Relaxed structures: Pnma SrSnO3(010) on Pm-3m SrTiO3(100)

1 cell of SrSnO3(010) on 2 of SrTiO3(100), with [100] along [011]; the film is strained by −3.5% and −3.5% in the plane and +3.1% along its normal. The learned potential PET-MAD placed the film on the substrate, for up to three pairs of terminations. DFT then relaxed up to 6 Å on each side of the interface, with the rest of the substrate held and the rest of the film rigid, and the same atoms of each slab alone.

The strained slab of Pnma SrSnO3(010) alone (30 O, 10 Sn and 10 Sr atoms), relaxed in r2SCAN+rVV10:
50
Lattice="3.902 3.902 0 -3.902 3.902 0 0 0 33.6" pbc="T T F"
O -1.777 1.889 7.3
O 1.891 2.135 7.3
Sr -0.02 3.819 7.412
Sr 3.814 3.88 7.41
O -2.399 3.933 9.231
O 0.028 5.408 9.239
Sn -1.93 1.987 9.37
Sn -1.918 5.876 9.371
O 0.027 2.44 9.565
O 2.435 3.932 9.572
Sr 0.111 0.145 11.479
O -2.134 2.142 11.464
Sr 0.144 4.015 11.48
O -1.771 5.667 11.464
O 0.022 2.344 13.298
O 2.342 3.927 13.289
Sn -1.929 1.977 13.548
Sn 1.973 1.977 13.548
O -2.293 3.929 13.809
O 0.023 5.51 13.796
O -1.691 1.788 15.632
O 1.796 2.225 15.632
Sr -0.11 3.848 15.632
Sr -0.061 7.699 15.632
O -2.294 3.929 17.456
O 0.023 5.511 17.466
Sn -1.929 1.976 17.716
Sn 1.973 1.977 17.716
O 0.021 2.344 17.964
O 2.341 3.927 17.974
Sr 0.106 0.155 19.8
Sr 0.152 4.005 19.799
O -1.752 5.631 19.799
O 1.734 6.068 19.8
O 0.022 2.344 21.633
O 2.342 3.927 21.625
Sn -1.931 1.975 21.873
Sn 1.973 1.973 21.873
O -2.322 3.924 22.132
O 0.019 5.482 22.121
O -1.702 1.781 23.95
O 1.786 2.21 23.951
Sr -0.121 3.861 24
Sr -0.044 7.686 24.003
O -2.233 3.923 25.807
O 0.018 5.571 25.808
Sn -1.905 1.927 25.999
Sn 1.926 2 26
O 0.009 2.437 26.292
O 2.434 3.913 26.3

The interface (60 O, 10 Sn, 20 Sr and 10 Ti atoms), relaxed in r2SCAN+rVV10:
100
Lattice="3.902 3.902 0 -3.902 3.902 0 0 0 51.84" pbc="T T F"
O 0.046 1.98 6.764
O -1.913 3.937 6.757
O 1.989 3.937 6.757
O 0.046 5.881 6.764
Ti 1.89 1.905 6.851
Ti 1.89 5.806 6.851
Sr -0.035 3.886 8.591
Sr 3.867 3.886 8.591
O -1.932 1.957 8.692
O -1.932 5.859 8.692
O 0.022 1.952 10.642
O -1.923 3.902 10.643
O 1.979 3.902 10.643
O 0.022 5.854 10.642
Ti 1.908 1.948 10.659
Ti 1.908 5.85 10.659
Sr 0 0 12.581
O -1.951 1.951 12.581
O 1.951 1.951 12.581
Sr 0 3.902 12.581
Ti -1.951 1.951 14.532
O 0 1.951 14.532
Ti 1.951 1.951 14.532
O -1.951 3.902 14.532
O 1.951 3.902 14.532
O 0 5.853 14.532
Sr 0 0 16.483
O -1.951 1.951 16.483
O 1.951 1.951 16.483
Sr 0 3.902 16.483
Ti -1.951 1.951 18.434
O 0 1.951 18.434
Ti 1.951 1.951 18.434
O -1.951 3.902 18.434
O 1.951 3.902 18.434
O 0 5.853 18.434
Sr 0.009 0.013 20.367
O 1.915 1.973 20.38
Sr 0.014 3.91 20.367
O 1.971 5.817 20.38
Ti -1.931 1.982 22.331
O -1.886 3.894 22.256
Ti -1.919 5.872 22.331
O -0.009 5.919 22.258
O -0.01 1.882 22.373
O 1.882 3.893 22.375
Sr -3.874 3.924 24.216
Sr 0.023 3.93 24.217
O -1.881 5.732 24.275
O 1.832 5.928 24.275
O -0.019 2.396 26.193
O 2.393 3.884 26.188
Sn 1.923 1.94 26.357
Sn 1.938 5.826 26.357
O -2.409 3.885 26.492
O -0.019 5.395 26.488
O -1.782 1.793 28.438
O 1.797 2.127 28.438
Sr -0.117 3.814 28.425
Sr -0.091 7.691 28.424
O -2.379 3.892 30.299
O -0.011 5.426 30.307
Sn -1.957 5.837 30.52
Sn 1.934 5.848 30.52
O -0.013 2.342 30.728
O 2.34 3.891 30.736
Sr 0.071 0.118 32.596
Sr 0.117 3.969 32.595
O -1.787 5.595 32.595
O 1.699 6.032 32.596
O -0.013 2.308 34.429
O 2.307 3.89 34.42
Sn 1.938 1.941 34.679
Sn 1.938 5.843 34.679
O -2.328 3.893 34.94
O -0.012 5.474 34.928
O -1.726 1.751 36.763
O 1.762 2.189 36.763
Sr -0.145 3.812 36.764
Sr -0.096 7.662 36.764
O -2.329 3.892 38.588
O -0.012 5.475 38.598
Sn 1.938 1.941 38.847
Sn 1.938 5.842 38.847
O -0.013 2.308 39.095
O 2.306 3.891 39.106
Sr 0.076 0.107 40.916
Sr 0.108 3.978 40.914
O -1.806 5.632 40.931
O 1.734 6.007 40.93
O -0.007 2.404 42.83
O 2.4 3.896 42.824
Sn -1.952 5.841 43.024
Sn 1.938 5.852 43.024
O -2.434 3.897 43.162
O -0.007 5.37 43.155
Sr -0.056 3.783 44.983
Sr 3.78 3.846 44.984
O -1.811 1.853 45.095
O 1.855 2.098 45.094

The strained slab of Pnma SrSnO3(010) alone (30 O, 10 Sn and 10 Sr atoms), relaxed in r2SCAN+rVV10:
50
Lattice="3.902 3.902 0 -3.902 3.902 0 0 0 33.6" pbc="T T F"
O -0.027 2.381 7.309
O 2.377 3.879 7.304
Sn 1.888 1.966 7.61
Sn 1.962 5.794 7.61
O -2.243 3.888 7.797
O -0.018 5.564 7.795
Sr -0.156 3.83 9.598
Sr -0.076 7.654 9.596
O -1.74 1.748 9.65
O 1.748 2.17 9.65
O -2.361 3.892 11.471
O -0.014 5.446 11.478
Sn 1.937 1.941 11.727
Sn 1.936 5.843 11.727
O -0.016 2.339 11.955
O 2.333 3.891 11.963
Sr 0.07 0.121 13.801
Sr 0.117 3.971 13.8
O -1.787 5.597 13.8
O 1.699 6.035 13.801
O -0.014 2.31 15.634
O 2.306 3.893 15.625
Sn 1.938 1.943 15.884
Sn 1.938 5.845 15.884
O -2.329 3.895 16.145
O -0.012 5.477 16.133
O -1.727 1.754 17.968
O 1.761 2.192 17.968
Sr -0.146 3.815 17.969
Sr -0.097 7.665 17.969
O -2.33 3.894 19.793
O -0.013 5.478 19.803
Sn 1.938 1.943 20.052
Sn 1.938 5.845 20.052
O -0.014 2.31 20.3
O 2.306 3.893 20.311
Sr 0.075 0.109 22.121
Sr 0.108 3.98 22.119
O -1.806 5.635 22.136
O 1.734 6.01 22.135
O -0.007 2.406 24.035
O 2.4 3.898 24.029
Sn -1.953 5.843 24.229
Sn 1.938 5.855 24.229
O -2.435 3.899 24.367
O -0.007 5.372 24.36
Sr -0.056 3.785 26.188
Sr 3.779 3.848 26.189
O -1.812 1.855 26.3
O 1.854 2.1 26.299

The interface (60 O, 10 Sn, 20 Sr and 10 Ti atoms), relaxed in r2SCAN+rVV10:
100
Lattice="3.902 3.902 0 -3.902 3.902 0 0 0 51.84" pbc="T T F"
O 1.948 1.948 6.596
O 1.948 5.85 6.596
Sr -3.898 3.904 6.805
Sr 0.004 3.904 6.805
O -0.001 1.949 8.542
Ti -1.95 1.952 8.497
Ti 1.952 1.952 8.497
O -1.952 3.9 8.541
O 1.95 3.9 8.541
O -0.001 5.851 8.542
O 1.95 1.949 10.508
O 1.95 5.851 10.508
Sr -3.9 3.903 10.55
Sr 0.002 3.903 10.55
Ti -1.951 1.951 12.443
O 0 1.951 12.443
Ti 1.951 1.951 12.443
O -1.951 3.902 12.443
O 1.951 3.902 12.443
O 0 5.853 12.443
Sr 0 0 14.394
O -1.951 1.951 14.394
O 1.951 1.951 14.394
Sr 0 3.902 14.394
Ti -1.951 1.951 16.345
O 0 1.951 16.345
Ti 1.951 1.951 16.345
O -1.951 3.902 16.345
O 1.951 3.902 16.345
O 0 5.853 16.345
Sr 0 0 18.296
O -1.951 1.951 18.296
O 1.951 1.951 18.296
Sr 0 3.902 18.296
O 0.003 2.073 20.249
O -2.055 3.918 20.212
O 2.06 3.919 20.234
Ti -1.958 5.807 20.235
Ti 1.952 5.809 20.237
O 0.003 5.763 20.264
O -1.942 2.009 22.192
O 1.945 1.966 22.188
Sr -0.003 3.842 22.226
Sr 0.008 7.731 22.214
O 1.968 3.951 23.903
O -1.966 3.95 23.972
Ti -1.952 5.718 24.098
Ti 1.957 5.712 24.102
O -0.005 2.031 24.325
O 0.007 5.883 24.32
O 1.952 2.154 26.093
O -1.951 1.959 26.171
Sn 0.01 2.121 26.506
Sn -0.008 6.02 26.504
O 0.07 0.162 26.772
O -0.083 4.062 26.892
Sr 1.949 4.031 28.537
O 0.191 2.046 28.6
Sr -1.986 4.038 28.598
O -0.091 6.113 28.599
O -0.443 4.083 30.539
O 1.985 5.588 30.453
Sn 0.025 2.149 30.678
Sn 0.043 6.018 30.678
O 1.984 2.562 30.837
O -3.46 4.082 30.863
O -0.208 2.315 32.754
Sr -1.837 4.205 32.755
Sr 2.112 4.154 32.754
O 0.208 5.779 32.754
O 1.981 2.493 34.588
O -3.503 4.075 34.579
Sn 0.031 2.125 34.838
Sn 0.031 6.028 34.838
O -0.334 4.077 35.099
O 1.982 5.659 35.087
O 0.268 1.936 36.922
Sr -2.004 3.945 36.922
Sr 1.849 3.997 36.923
O -0.146 6.276 36.922
O -0.335 4.077 38.747
O 1.982 5.66 38.757
Sn 0.031 2.125 39.006
Sn 0.031 6.027 39.006
O 1.981 2.493 39.254
O -3.503 4.075 39.264
O -0.173 2.29 41.089
Sr -1.832 4.193 41.075
Sr 2.103 4.163 41.073
O 0.189 5.817 41.09
O 1.988 2.588 42.989
O -3.409 4.08 42.983
Sn 0.03 2.135 43.183
Sn 0.042 6.025 43.183
O -0.44 4.082 43.321
O 1.988 5.555 43.314
Sr -2.03 4.03 45.143
Sr 1.939 3.968 45.142
O 0.183 2.037 45.254
O -0.053 6.184 45.253
